Relaxed point defects in SnSr2O4 (Pbam)

Each is one defect in a periodic cell, named by the atoms that it adds and removes. Nearby atoms may have rearranged, and its site needn't be the most stable one. Unless it was free, the lattice is the bulk crystal's, which may come from another functional.

Sn in place of one O atom (O47Sn13Sr24, charge -4), loosely relaxed in r2SCAN:
84
Lattice="6.0881 -10.1005 0 6.0881 10.1005 0 6.0881 0 10.1145" pbc="T T T"
O 5.014 -8.027 0.001
O 6.869 -1.886 0.004
Sn 6.083 0.006 0.01
O 5.328 1.92 0.008
O 1.836 2.415 0.042
Sn 11.018 -0.198 0.06
Sn 1.461 0.345 0.079
Sr 6.448 -6.768 1.737
O 4.335 -5.497 1.684
Sr 5.677 -3.203 1.709
Sr 2.621 -1.973 1.702
Sr 8.698 -1.887 1.702
O 4.831 -0.516 1.692
O 7.365 0.531 1.659
Sr 3.599 1.972 1.734
Sr 6.579 3.249 1.712
O 7.879 5.535 1.698
Sr 9.52 1.852 1.775
Sr 5.673 6.809 1.752
O 7.68 -4.527 2.054
O 4.615 4.537 2.185
O 10.607 -0.463 2.311
Sn 6.128 0.006 3.312
O 8.369 -6.935 3.429
O 13.023 -1.997 3.425
O 6.923 -1.853 3.371
Sn 12.326 0.081 3.379
O 5.369 1.88 3.384
O 11.365 2.054 3.444
O 8.355 3.209 3.407
Sn 9.16 5.066 3.364
O 9.965 6.926 3.395
Sn 9.149 -5.038 3.459
O 9.914 -3.162 3.461
O 4.844 -0.487 4.901
O 7.444 0.522 4.93
Sr 5.732 -3.244 5.016
Sr 8.813 -1.71 5.031
Sr 6.524 3.297 5.029
O 10.462 4.574 4.989
O 7.851 5.551 5.005
Sr 9.61 -8.271 5.078
Sr 11.798 -3.214 5.075
Sr 9.616 1.795 5.067
Sr 12.632 3.265 5.1
Sr 8.749 8.369 5.079
O 10.453 -5.537 5.19
O 7.855 -4.559 5.16
O 11.01 -0.449 5.174
O 13.673 0.535 5.411
O 6.932 -1.898 6.632
Sn 6.141 0.001 6.581
Sn 9.163 5.07 6.639
O 9.955 -3.145 6.746
O 5.375 1.914 6.675
O 8.378 3.201 6.702
O 9.923 6.939 6.661
O 8.37 -6.886 6.764
Sn 9.161 -5.019 6.772
O 12.992 -1.895 6.784
Sn 12.241 0.012 6.801
O 11.441 1.898 6.768
O 10.716 9.589 7.84
O 7.641 0.47 7.957
O 10.593 4.595 8.123
O 13.897 -4.559 8.246
Sr 12.559 -6.898 8.401
O 10.458 -5.511 8.434
O 7.87 -4.547 8.419
Sr 11.773 -3.228 8.422
Sr 8.708 -1.872 8.405
Sr 14.804 -1.817 8.412
O 10.925 -0.506 8.441
Sr 9.642 1.849 8.383
Sr 15.602 1.811 8.355
Sr 12.64 3.262 8.421
Sr 11.787 6.893 8.351
O 13.455 0.523 8.509
Sn 9.217 5.009 9.94
Sn 9.156 -5.055 10.107
O 9.975 -3.209 10.106
O 16.061 -3.201 10.083
O 14.406 3.216 10.104
O 13.005 7.924 10.111

Sn in place of one O atom (O47Sn13Sr24, charge +3, atomic moments summing to 0.7 μB), loosely relaxed in r2SCAN:
84
Lattice="6.0881 -10.1005 0 6.0881 10.1005 0 6.0881 0 10.1145" pbc="T T T"
O 5.544 -8.69 0.043
O 10.1 -2.95 0.01
O 6.838 -1.879 0.012
Sn 10.84 -0.684 0.015
Sn 6.114 0.012 0.032
O 5.405 1.913 0.002
O 8.452 3.155 0.006
O 6.646 8.632 0.028
Sn 1.334 0.587 0.054
O 7.892 -4.508 1.639
O 4.37 4.574 1.62
Sr 6.514 -6.716 1.724
O 4.381 -5.537 1.674
Sr 5.651 -3.224 1.678
Sr 2.702 -1.901 1.704
O 4.775 -0.457 1.702
O 7.401 0.49 1.704
Sr 9.567 1.791 1.735
Sr 3.7 1.993 1.701
Sr 6.624 3.255 1.678
O 7.869 5.571 1.672
Sr 8.566 -1.917 1.772
Sr 5.71 6.8 1.784
O 10.707 -0.608 2.106
O 8.358 -6.917 3.326
O 13.033 -1.756 3.335
O 11.509 1.825 3.326
Sn 9.163 -5.062 3.406
O 9.971 -3.227 3.393
O 6.823 -1.885 3.395
Sn 6.101 0.015 3.356
O 5.375 1.916 3.381
O 8.409 3.183 3.366
Sn 9.166 5.053 3.381
O 9.933 6.919 3.377
Sn 12.029 -0.07 3.684
Sr 5.685 -3.25 5.041
Sr 8.705 -1.836 5.039
O 4.8 -0.464 4.997
O 7.424 0.503 5.001
Sr 6.547 3.236 5.036
O 10.468 4.535 5.042
O 7.854 5.562 5.039
Sr 9.596 -8.282 5.05
O 10.459 -5.579 5.06
O 7.855 -4.57 5.052
Sr 11.779 -3.275 5.093
O 13.462 0.494 5.127
Sr 9.56 1.845 5.094
Sr 12.647 3.224 5.074
Sr 8.757 8.314 5.086
O 10.804 -0.492 5.243
Sn 6.124 0.004 6.618
O 8.393 -6.927 6.749
Sn 9.162 -5.064 6.739
O 9.942 -3.205 6.739
O 6.904 -1.858 6.734
O 12.917 -1.874 6.718
O 5.353 1.868 6.745
O 11.461 1.903 6.738
Sn 9.165 5.067 6.706
O 9.955 6.895 6.732
O 8.372 3.235 6.75
Sn 12.198 0.018 6.862
O 10.725 9.503 8.071
O 7.613 0.579 8.159
Sr 11.805 6.808 8.333
Sr 12.626 -6.808 8.35
O 10.478 -5.561 8.446
O 7.867 -4.55 8.442
Sr 11.737 -3.24 8.448
Sr 14.658 -1.912 8.363
Sr 8.77 -1.825 8.356
Sr 15.666 1.803 8.385
Sr 9.732 1.945 8.387
Sr 12.688 3.252 8.446
O 13.978 -4.503 8.482
O 10.887 -0.465 8.478
O 13.508 0.492 8.456
O 10.457 4.585 8.489
Sn 9.171 -5.059 10.105
O 9.897 -3.169 10.1
O 8.285 3.152 10.112
Sn 9.163 5.072 10.107

Sn in place of one O atom (O47Sn13Sr24, charge +1, atomic moments summing to 0.7 μB), loosely relaxed in r2SCAN:
84
Lattice="6.0881 -10.1005 0 6.0881 10.1005 0 6.0881 0 10.1145" pbc="T T T"
O 7.387 0.462 1.647
Sr 2.544 -1.868 1.665
O 4.803 -0.557 1.668
O 10.865 -0.504 1.664
O 1.319 0.482 1.659
Sr 9.59 1.792 1.66
Sr 6.596 3.155 1.698
O 10.413 4.54 1.68
O 7.819 5.532 1.656
Sr 5.643 6.823 1.729
Sr 6.459 -6.83 1.79
Sr 5.516 -3.141 1.762
Sr 8.722 -1.819 1.782
Sr 3.501 1.668 1.801
O 4.553 4.526 2.103
O 7.662 -4.446 2.191
O 8.364 3.121 3.339
Sn 9.113 5.023 3.309
O 8.372 -6.952 3.372
O 9.941 -3.171 3.446
O 12.934 -1.885 3.361
O 6.895 -1.843 3.402
Sn 6.108 -0.016 3.414
Sn 12.173 -0.017 3.372
O 5.31 1.816 3.378
O 11.402 1.85 3.358
O 9.86 6.92 3.374
Sn 9.137 -5.052 3.534
O 10.432 4.52 4.933
O 7.822 5.494 4.921
Sr 5.692 -3.288 5.024
O 10.873 -0.495 5.044
O 13.49 0.501 5.026
Sr 9.566 1.821 5.017
Sr 6.522 3.224 5.025
Sr 8.721 8.287 5.013
Sr 9.566 -8.279 5.095
Sr 11.78 -3.288 5.087
Sr 8.721 -1.813 5.098
O 4.785 -0.495 5.068
O 7.402 0.501 5.086
Sr 12.609 3.224 5.086
O 10.432 -5.58 5.177
O 7.823 -4.606 5.19
Sn 9.137 5.048 6.577
O 9.861 -3.18 6.737
O 12.983 -1.843 6.709
Sn 6.085 -0.017 6.74
Sn 12.196 -0.016 6.697
O 11.398 1.816 6.733
O 8.372 3.148 6.74
O 9.941 6.929 6.665
O 8.365 -6.979 6.771
Sn 9.114 -5.078 6.802
O 6.846 -1.885 6.75
O 5.314 1.851 6.754
O 13.75 -4.446 7.92
O 10.642 4.526 8.008
Sr 12.547 -6.831 8.322
Sr 11.604 -3.141 8.349
Sr 14.81 -1.819 8.328
Sr 9.589 1.668 8.31
O 10.413 -5.561 8.431
Sr 8.632 -1.868 8.446
O 10.891 -0.557 8.443
O 16.953 -0.504 8.448
Sr 12.684 3.154 8.413
Sr 11.731 6.824 8.382
O 7.406 0.482 8.453
O 13.476 0.462 8.464
Sr 15.678 1.792 8.451
O 13.907 5.533 8.455
O 11.491 -8.195 10.113
Sn 13.768 -4.47 10.113
O 15.704 -3.559 10.113
O 9.869 -3.18 10.113
O 13.062 -2.001 10.113
Sn 12.192 -0.055 10.113
O 11.3 1.828 10.113
O 14.477 3.144 10.113
Sn 10.131 4.389 10.113
Sn 15.216 5.034 10.113
O 12.875 8.193 10.113
Sn 12.176 10.095 10.113

Sn in place of one O atom (O47Sn13Sr24, charge +5, atomic moments summing to 0.7 μB), loosely relaxed in r2SCAN:
84
Lattice="6.0881 -10.1005 0 6.0881 10.1005 0 6.0881 0 10.1145" pbc="T T T"
O 10.283 -2.63 0.031
O 6.851 -1.882 0.015
Sn 6.118 0.005 0.024
O 5.388 1.903 0.004
O 8.449 3.156 0.009
Sn 3.022 4.926 0.001
O 5.546 -8.715 0.082
O 0.837 -1.292 0.083
Sn 11.079 -0.736 0.06
O 7.89 -4.565 1.569
O 4.336 4.538 1.564
O 4.356 -5.537 1.678
Sr 5.642 -3.234 1.676
Sr 2.724 -1.907 1.72
O 4.76 -0.446 1.694
O 7.407 0.478 1.691
Sr 6.627 3.239 1.672
O 7.859 5.562 1.674
Sr 6.445 -6.702 1.775
Sr 8.553 -1.932 1.778
Sr 9.531 1.83 1.754
Sr 3.745 1.947 1.758
Sr 5.715 6.719 1.82
O 10.633 -0.527 1.989
O 8.351 -6.924 3.306
O 12.976 -1.743 3.283
O 11.491 1.815 3.324
Sn 9.145 -5.075 3.44
O 9.95 -3.246 3.366
O 6.811 -1.898 3.393
Sn 6.104 0 3.353
O 5.391 1.902 3.4
O 8.396 3.185 3.384
Sn 9.155 5.05 3.38
O 9.93 6.907 3.387
Sn 12.013 -0.062 3.691
O 7.838 -4.564 5.048
Sr 5.665 -3.245 5.045
O 4.78 -0.478 5.015
O 7.418 0.482 4.993
Sr 6.541 3.244 5.029
O 7.841 5.577 5.044
Sr 9.579 -8.289 5.06
O 10.451 -5.581 5.052
Sr 11.754 -3.263 5.099
Sr 8.678 -1.859 5.054
O 13.466 0.471 5.108
Sr 9.543 1.833 5.096
Sr 12.642 3.235 5.074
O 10.461 4.538 5.054
Sr 8.728 8.29 5.073
O 10.791 -0.516 5.225
Sn 6.107 0.011 6.583
O 8.389 -6.924 6.739
Sn 9.151 -5.062 6.743
O 9.934 -3.21 6.736
O 12.928 -1.888 6.724
O 11.501 1.887 6.704
Sn 9.153 5.07 6.671
O 6.853 -1.838 6.787
O 5.347 1.857 6.753
O 8.368 3.249 6.762
O 9.942 6.889 6.77
Sn 12.225 0.004 6.853
O 7.677 0.624 8.068
O 16.777 -0.502 8.247
Sr 12.573 -6.742 8.282
Sr 8.795 -1.825 8.347
Sr 9.817 1.95 8.313
Sr 11.807 6.746 8.32
O 10.456 -5.554 8.444
O 7.853 -4.558 8.444
Sr 14.666 -1.906 8.374
Sr 15.653 1.839 8.381
Sr 12.711 3.235 8.449
Sr 11.731 -3.228 8.453
O 10.901 -0.46 8.468
O 13.531 0.486 8.466
O 13.976 -4.553 8.562
O 10.43 4.562 8.561
Sn 7.464 0.796 10.015
Sn 9.156 -5.05 10.107
O 9.895 -3.167 10.102
O 8.176 2.899 10.112

Sn in place of one O atom (O47Sn13Sr24, charge -1, atomic moments summing to 0.6 μB), loosely relaxed in r2SCAN:
84
Lattice="6.0881 -10.1005 0 6.0881 10.1005 0 6.0881 0 10.1145" pbc="T T T"
O 5.119 -8.09 0.008
O 9.997 -3.193 0.006
O 6.856 -1.881 0.007
Sn 10.789 -0.155 0.038
Sn 6.111 0.01 0.018
O 5.342 1.9 0.014
O 2.249 3.18 0.012
O 8.32 3.229 0.002
Sn 1.219 0.081 0.084
Sr 6.466 -6.836 1.685
O 7.856 -4.556 1.675
Sr 5.724 -3.252 1.7
Sr 2.775 -1.976 1.748
Sr 8.672 -1.861 1.702
O 4.812 -0.5 1.69
O 7.361 0.538 1.69
Sr 3.567 1.867 1.682
Sr 6.539 3.273 1.698
O 4.37 4.529 1.669
O 10.442 4.567 1.72
O 7.881 5.567 1.73
Sr 5.731 6.915 1.697
Sr 9.492 1.896 1.794
O 10.569 -0.474 2.348
O 8.351 -6.934 3.343
Sn 6.114 0.016 3.324
Sn 9.162 -5.075 3.364
O 9.978 -3.24 3.366
O 6.893 -1.875 3.368
O 13.053 -1.869 3.402
O 5.331 1.908 3.361
O 11.414 1.97 3.433
O 8.337 3.219 3.426
Sn 9.168 5.052 3.422
O 10.002 6.887 3.438
Sn 12.176 0.026 3.549
O 4.821 -0.481 4.918
Sr 9.592 -8.283 5.045
O 10.454 -5.581 5.038
O 7.863 -4.555 5.025
Sr 8.787 -1.772 4.98
O 7.422 0.518 4.964
Sr 5.725 -3.239 5.067
Sr 11.815 -3.229 5.051
Sr 9.582 1.815 5.101
Sr 12.628 3.246 5.078
Sr 6.534 3.25 5.064
O 10.46 4.531 5.086
O 7.862 5.565 5.084
Sr 8.776 8.327 5.124
O 10.937 -0.476 5.22
O 13.534 0.525 5.232
Sn 6.114 0.003 6.604
O 8.345 -6.882 6.712
Sn 9.167 -5.044 6.708
O 9.995 -3.206 6.679
O 6.952 -1.873 6.668
O 5.346 1.906 6.69
O 12.987 -1.88 6.764
Sn 12.221 0.017 6.835
O 11.416 1.9 6.775
O 8.366 3.199 6.76
Sn 9.164 5.045 6.759
O 9.966 6.883 6.751
O 10.69 9.585 7.888
O 7.551 0.491 8.104
Sr 8.835 -1.886 8.325
Sr 15.595 1.891 8.342
Sr 12.592 -6.915 8.422
O 10.452 -5.553 8.394
O 7.879 -4.536 8.386
Sr 11.806 -3.266 8.417
Sr 14.772 -1.846 8.429
Sr 9.618 1.832 8.435
Sr 12.61 3.268 8.433
Sr 11.821 6.934 8.406
O 13.949 -4.555 8.455
O 10.918 -0.497 8.462
O 13.467 0.534 8.468
O 10.462 4.551 8.453
Sn 9.162 -5.051 10.106
O 10.029 -3.237 10.104
Sn 9.164 5.045 10.113
O 13.281 8.039 10.102

Sn in place of one Sr atom (O48Sn13Sr23, charge +2), loosely relaxed in r2SCAN:
84
Lattice="6.0881 -10.1005 0 6.0881 10.1005 0 6.0881 0 10.1145" pbc="T T T"
Sn 9.084 -5.013 0.049
O 3.878 -3.257 0.002
O 9.961 -3.173 0.001
O 6.869 -1.862 -0.001
Sn 6.08 -0.002 0.002
O 6.936 8.241 0.035
O 5.409 -8.182 0.122
O 8.049 -6.87 0.227
O 7.351 -9.388 1.684
Sn 6.534 -7.241 1.682
O 5.013 -5.836 1.67
O 7.945 -4.375 1.684
Sr 5.74 -3.38 1.684
Sr 2.711 -1.867 1.683
Sr 8.714 -1.802 1.685
O 4.77 -0.468 1.684
O 10.925 -0.486 1.684
O 7.377 0.531 1.684
Sr 3.539 1.845 1.684
Sr 9.545 1.815 1.684
Sr 6.54 3.213 1.683
O 4.308 4.485 1.684
O 8.021 5.486 1.684
Sr 5.698 6.848 1.685
O 8.047 -6.869 3.14
O 11.497 1.922 3.243
Sn 9.083 -5.013 3.319
O 13.025 -1.858 3.333
O 9.96 -3.173 3.368
O 6.868 -1.861 3.369
Sn 6.08 -0.002 3.367
Sn 12.188 -0.023 3.384
O 5.295 1.874 3.375
O 8.393 3.188 3.37
O 9.963 6.844 3.367
Sn 9.098 5.054 3.515
O 10.332 -5.638 4.95
Sr 9.52 -8.268 5.022
O 7.799 -4.553 5.003
Sr 11.741 -3.216 5.046
Sr 8.701 -1.799 5.038
O 10.868 -0.451 4.999
O 13.46 0.518 5.032
Sr 12.542 3.298 5.039
Sr 5.664 -3.203 5.072
O 4.774 -0.492 5.064
O 7.38 0.53 5.062
Sr 9.55 1.827 5.068
Sr 6.487 3.21 5.066
O 10.381 4.534 5.143
O 7.789 5.55 5.093
Sr 8.715 8.286 5.073
O 8.303 -6.924 6.708
Sn 9.095 -5.062 6.665
O 9.903 -3.209 6.705
O 12.956 -1.838 6.723
Sn 6.085 0.025 6.737
Sn 12.172 0.025 6.747
O 5.26 1.873 6.742
O 11.348 1.873 6.741
O 6.868 -1.839 6.759
O 8.303 3.176 6.775
Sn 9.095 5.037 6.821
O 9.902 6.891 6.777
O 10.385 -5.568 8.337
Sr 12.542 -6.803 8.444
Sr 11.752 -3.203 8.41
Sr 8.715 -1.819 8.41
Sr 14.79 -1.801 8.443
O 10.861 -0.492 8.419
O 7.374 0.516 8.45
O 13.469 0.53 8.421
Sr 15.639 1.825 8.415
Sr 12.577 3.21 8.418
O 13.88 5.549 8.394
Sr 11.742 6.883 8.436
O 13.887 -4.552 8.48
O 16.956 -0.454 8.484
Sr 9.52 1.832 8.462
O 10.334 4.463 8.533
Sn 9.11 -5.051 9.971
Sn 6.1 -0.024 10.098
O 11.383 1.874 10.108
O 14.483 3.187 10.112

Sn in place of one Sr atom (O48Sn13Sr23, charge +3, atomic moments summing to 0.9 μB), loosely relaxed in r2SCAN:
84
Lattice="6.0881 -10.1005 0 6.0881 10.1005 0 6.0881 0 10.1145" pbc="T T T"
Sn 9.1 -5.061 0.025
O 3.831 -3.249 0.001
O 9.9 -3.194 0.027
O 8.42 3.222 0.026
O 6.912 8.224 0.025
O 5.444 -8.173 0.177
O 2.089 3.14 0.191
O 7.412 -9.461 1.684
Sn 6.752 -7.417 1.685
O 5.759 -5.671 1.689
O 7.869 -4.469 1.684
Sr 5.7 -3.215 1.684
Sr 2.666 -1.84 1.684
Sr 8.716 -1.775 1.684
O 4.794 -0.494 1.684
O 10.931 -0.488 1.684
O 7.39 0.527 1.684
Sr 3.64 1.781 1.684
Sr 9.536 1.765 1.685
Sr 6.546 3.228 1.684
O 4.297 4.498 1.684
O 7.969 5.514 1.683
Sr 5.666 6.845 1.684
O 8.178 -6.96 3.178
O 11.532 1.927 3.192
Sn 9.101 -5.06 3.343
O 9.9 -3.194 3.341
O 13 -1.877 3.342
O 8.42 3.222 3.342
O 6.876 -1.855 3.378
Sn 6.093 0.002 3.38
Sn 12.168 -0.044 3.405
O 5.328 1.878 3.386
O 9.919 6.852 3.366
Sn 8.971 5.123 3.587
Sr 9.513 -8.282 5.029
O 10.349 -5.626 4.967
O 7.793 -4.579 4.982
Sr 8.678 -1.799 5.045
O 10.839 -0.446 4.989
O 13.443 0.508 5.027
Sr 12.526 3.314 4.999
Sr 5.646 -3.213 5.068
Sr 11.694 -3.196 5.051
O 4.771 -0.483 5.061
O 7.381 0.534 5.069
Sr 9.538 1.847 5.067
Sr 6.472 3.199 5.095
O 10.331 4.552 5.131
O 7.707 5.559 5.139
Sr 8.695 8.313 5.086
Sn 9.084 -5.066 6.643
O 8.29 -6.922 6.694
O 9.869 -3.209 6.715
O 12.928 -1.837 6.727
Sn 6.075 0.031 6.736
Sn 12.163 0.03 6.747
O 11.344 1.878 6.716
O 6.839 -1.837 6.755
O 5.256 1.879 6.766
O 8.291 3.178 6.787
Sn 9.084 5.035 6.84
O 9.869 6.892 6.767
O 13.794 5.559 8.343
O 10.332 -5.549 8.35
Sr 11.735 -3.213 8.413
Sr 8.695 -1.787 8.395
Sr 14.766 -1.8 8.437
O 10.859 -0.483 8.423
O 13.47 0.534 8.413
Sr 15.628 1.848 8.415
Sr 12.56 3.199 8.387
Sr 11.693 6.906 8.431
Sr 12.527 -6.788 8.483
O 13.88 -4.58 8.501
O 16.926 -0.446 8.494
O 7.355 0.508 8.455
Sr 9.512 1.818 8.454
O 10.349 4.475 8.515
Sn 8.972 -4.978 9.894
O 12.964 -1.855 10.104
Sn 12.181 0.002 10.102
O 11.416 1.878 10.096
Sn 12.169 10.057 10.077

Sn in place of one Sr atom (O48Sn13Sr23, charge +1, atomic moments summing to 0.8 μB), relaxed in r2SCAN:
84
Lattice="6.0881 -10.1005 0 6.0881 10.1005 0 6.0881 0 10.1145" pbc="T T T"
Sn 9.115 -5.037 0.026
O 6.869 -1.878 0.004
O 6.91 8.258 0.027
O 5.399 -8.176 0.108
O 2.152 3.156 0.132
O 7.365 -9.387 1.684
Sn 6.668 -7.271 1.684
O 7.922 -4.458 1.684
Sr 5.707 -3.377 1.684
Sr 2.676 -1.85 1.684
Sr 8.71 -1.808 1.684
O 4.786 -0.484 1.684
O 10.913 -0.468 1.684
O 7.394 0.503 1.684
Sr 3.601 1.806 1.684
Sr 9.541 1.874 1.684
Sr 6.531 3.241 1.684
O 4.336 4.511 1.684
O 10.37 4.5 1.684
O 7.817 5.556 1.684
Sr 5.669 6.871 1.684
O 8.24 -6.945 3.236
Sn 9.115 -5.036 3.341
O 12.999 -1.842 3.341
O 11.487 1.925 3.26
O 9.942 -3.176 3.374
O 6.868 -1.878 3.364
Sn 6.097 -0.008 3.37
Sn 12.166 -0.016 3.395
O 5.319 1.865 3.389
O 8.33 3.181 3.387
Sn 9.124 5.046 3.375
O 9.933 6.901 3.371
Sr 9.544 -8.279 5.044
O 10.379 -5.603 4.999
O 7.818 -4.565 5.023
Sr 11.753 -3.239 5.044
Sr 8.699 -1.818 5.049
O 10.857 -0.455 5.012
O 13.462 0.511 5.036
Sr 12.58 3.286 5.029
Sr 5.655 -3.219 5.06
O 4.782 -0.495 5.065
O 7.394 0.504 5.068
Sr 9.55 1.844 5.05
Sr 6.501 3.228 5.069
O 10.409 4.536 5.079
O 7.82 5.553 5.071
Sr 8.711 8.27 5.065
O 8.328 -6.926 6.72
Sn 9.119 -5.06 6.728
O 9.919 -3.2 6.715
O 12.948 -1.854 6.724
Sn 6.089 0.016 6.738
Sn 12.177 0.017 6.746
O 11.371 1.873 6.725
O 6.861 -1.854 6.758
O 5.284 1.873 6.758
O 8.328 3.175 6.762
Sn 9.119 5.041 6.756
O 9.919 6.901 6.766
O 10.41 -5.565 8.403
O 7.819 -4.548 8.412
Sr 11.742 -3.219 8.422
Sr 8.711 -1.832 8.418
Sr 14.787 -1.817 8.433
O 10.87 -0.494 8.418
O 7.374 0.51 8.446
O 13.482 0.504 8.416
Sr 9.543 1.823 8.439
Sr 15.639 1.843 8.431
Sr 12.589 3.227 8.414
Sr 11.753 6.861 8.438
Sr 12.581 -6.815 8.453
O 13.906 -4.565 8.459
O 16.946 -0.455 8.471
O 10.38 4.499 8.483
O 9.933 -3.199 10.111
O 16.03 -3.176 10.108
Sn 12.186 -0.009 10.113
O 11.407 1.864 10.093
O 14.418 3.182 10.095
Sn 15.213 5.047 10.107
Sn 12.166 10.085 10.088

One O vacancy (O127Sn32Sr64, charge +2), relaxed in r2SCAN:
223
Lattice="12.1762 -10.1005 0 12.1762 10.1005 0 0 -10.1005 13.4859" pbc="T T T"
O 11.447 -8.268 0.035
O 14.397 -6.956 0.029
O 16.002 -3.204 0.003
O 6.854 -1.854 0.007
O 12.965 -1.863 -0.001
O 19.05 -1.875 0.004
Sn 12.179 0.006 0.006
O 11.389 1.872 0.003
O 17.483 1.862 -0.001
O 14.438 3.184 0.003
O 13.02 8.352 0.046
Sr 9.545 -8.257 1.681
Sr 15.79 -8.144 1.683
Sr 12.556 -6.717 1.683
O 16.502 -5.599 1.683
O 10.416 -5.547 1.681
O 7.829 -4.554 1.681
O 13.909 -4.549 1.683
O 20.045 -4.508 1.68
Sr 5.706 -3.268 1.683
Sr 11.731 -3.186 1.682
Sr 17.834 -3.237 1.682
Sr 2.712 -1.948 1.683
Sr 8.698 -1.798 1.681
Sr 14.797 -1.819 1.682
Sr 20.871 -1.819 1.68
O 10.875 -0.506 1.681
O 16.977 -0.511 1.683
O 23.19 -0.465 1.684
O 4.715 -0.436 1.681
O 7.363 0.518 1.681
O 13.476 0.507 1.681
O 19.591 0.496 1.681
Sr 9.568 1.815 1.681
Sr 15.649 1.805 1.682
Sr 12.609 3.24 1.682
Sr 18.688 3.22 1.681
Sr 6.582 3.27 1.681
O 16.528 4.544 1.683
O 10.459 4.584 1.681
O 13.947 5.597 1.683
Sr 11.773 6.878 1.681
O 13.019 -11.85 3.32
O 11.444 -8.267 3.332
O 14.398 -6.955 3.337
O 17.501 -8.199 3.378
O 8.354 -6.918 3.366
Sn 3.064 -5.065 3.378
Sn 15.204 -5.063 3.377
Sn 9.119 -5.039 3.372
O 3.856 -3.197 3.381
O 9.905 -3.176 3.364
O 16.002 -3.204 3.362
O 22.145 -3.147 3.368
O 6.854 -1.854 3.357
O 12.965 -1.861 3.365
O 19.051 -1.875 3.359
Sn 6.081 0.016 3.373
Sn 12.179 0.008 3.355
Sn 18.269 -0.005 3.369
O 11.389 1.873 3.359
O 17.483 1.861 3.365
O 8.368 3.209 3.365
O 14.438 3.184 3.362
Sn 9.161 5.074 3.369
Sn 11.997 -10.164 3.597
O 10.427 -5.57 5.041
O 16.496 -5.58 5.044
O 13.905 -4.574 5.042
O 1.751 -4.528 5.039
O 7.828 -4.546 5.049
O 20.029 -4.519 5.043
Sr 11.744 -3.234 5.042
Sr 8.701 -1.805 5.048
Sr 14.795 -1.815 5.043
O 4.772 -0.48 5.045
O 10.875 -0.501 5.033
O 7.38 0.513 5.049
O 13.476 0.511 5.037
Sr 9.558 1.823 5.044
Sr 15.648 1.81 5.05
Sr 12.606 3.23 5.043
Sr 11.756 -13.367 5.083
O 10.78 -10.628 5.145
O 7.392 -9.602 5.053
O 13.416 -9.599 5.082
Sr 15.652 -8.274 5.071
Sr 9.517 -8.248 5.083
Sr 6.501 -6.865 5.051
Sr 12.6 -6.87 5.076
Sr 18.702 -6.85 5.058
O 4.345 -5.558 5.06
Sr 5.673 -3.234 5.063
Sr 17.823 -3.237 5.052
Sr 20.833 -1.86 5.072
Sr 2.64 -1.816 5.078
O 16.968 -0.512 5.05
O 10.449 4.568 5.054
O 9.937 -13.286 6.749
O 12.953 -11.953 6.742
Sn 18.261 -10.092 6.744
O 5.302 -8.233 6.734
O 11.375 -8.246 6.749
O 17.475 -8.225 6.739
O 2.252 -6.91 6.73
O 8.338 -6.91 6.742
O 14.419 -6.926 6.746
O 20.523 -6.906 6.734
Sn 15.211 -5.06 6.745
Sn 3.044 -5.05 6.742
Sn 9.127 -5.044 6.738
Sn 21.313 -5.046 6.747
O 3.829 -3.183 6.743
O 9.915 -3.181 6.726
O 15.999 -3.197 6.728
O 6.869 -1.857 6.735
O 12.964 -1.862 6.723
O 19.034 -1.872 6.75
Sn 12.175 0.003 6.691
Sn 18.259 -0.001 6.74
O 11.387 1.868 6.728
Sn 12.174 -10.094 6.852
O 13.916 -14.645 8.425
Sr 11.748 -13.338 8.45
Sr 8.698 -11.919 8.432
Sr 14.797 -11.926 8.444
O 16.956 -10.599 8.422
O 7.383 -9.593 8.423
O 19.559 -9.593 8.426
Sr 3.475 -8.276 8.412
Sr 9.545 -8.28 8.445
Sr 15.65 -8.278 8.439
Sr 21.722 -8.278 8.406
Sr 6.51 -6.863 8.423
Sr 12.596 -6.859 8.443
Sr 18.686 -6.863 8.425
O 4.336 -5.56 8.429
O 10.43 -5.555 8.416
O 16.512 -5.559 8.423
O 22.605 -5.555 8.433
O 7.834 -4.537 8.424
O 13.915 -4.544 8.426
O 20.01 -4.537 8.425
Sr 5.658 -3.234 8.425
Sr 11.748 -3.236 8.4
Sr 17.833 -3.233 8.426
Sr 8.699 -1.818 8.417
Sr 14.798 -1.825 8.405
O 10.876 -0.505 8.384
O 16.956 -0.499 8.427
O 13.479 0.508 8.391
Sr 12.596 3.243 8.407
O 10.875 -10.608 8.466
O 13.477 -9.594 8.461
Sn 12.176 0.006 9.997
O 9.915 -13.282 10.122
O 15.999 -13.298 10.122
O 6.868 -11.958 10.116
O 12.964 -11.967 10.127
O 19.033 -11.972 10.1
Sn 6.085 -10.091 10.104
Sn 18.258 -10.101 10.109
O 5.299 -8.225 10.111
O 11.386 -8.236 10.121
O 17.477 -8.232 10.115
O 2.243 -6.926 10.106
O 8.348 -6.905 10.116
O 14.429 -6.911 10.121
O 20.513 -6.911 10.107
Sn 3.035 -5.06 10.107
Sn 15.219 -5.05 10.11
Sn 9.138 -5.044 10.101
Sn 21.302 -5.044 10.109
O 9.938 -3.185 10.1
O 16.004 -3.184 10.108
O 12.953 -1.853 10.109
O 11.376 1.854 10.102
Sn 12.173 -10.102 10.16
O 10.775 -0.527 11.709
Sr 12.6 -16.971 11.776
O 10.427 -15.671 11.806
O 13.905 -14.675 11.81
O 7.828 -14.646 11.799
Sr 5.672 -13.334 11.788
Sr 11.743 -13.335 11.808
Sr 17.822 -13.339 11.799
Sr 8.7 -11.906 11.8
Sr 14.794 -11.917 11.807
O 4.772 -10.581 11.803
O 10.872 -10.604 11.817
O 16.966 -10.612 11.801
O 1.239 -9.599 11.768
O 7.38 -9.587 11.799
O 13.477 -9.591 11.812
O 19.566 -9.602 11.795
Sr 3.476 -8.274 11.781
Sr 9.558 -8.278 11.805
Sr 15.648 -8.291 11.801
Sr 21.695 -8.25 11.769
Sr 6.526 -6.851 11.791
Sr 12.606 -6.873 11.806
Sr 18.676 -6.864 11.798
O 4.319 -5.581 11.81
O 16.521 -5.556 11.793
O 10.45 -5.533 11.795
O 7.852 -4.52 11.804
O 13.926 -4.528 11.813
Sr 11.756 -3.265 11.768
Sr 8.655 -1.86 11.776
Sr 14.816 -1.816 11.774
Sn 11.996 -0.064 13.251
O 8.354 -17.018 13.483
Sn 15.203 -15.163 13.476
Sn 9.12 -15.139 13.475
O 9.906 -13.276 13.484
Sn 6.081 -10.084 13.474
Sn 18.268 -10.105 13.481
O 5.324 -8.199 13.472
O 8.369 -6.892 13.483
Sn 15.239 -5.065 13.475
Sn 9.161 -5.027 13.478
O 16.032 -3.196 13.471
O 9.967 -3.147 13.479
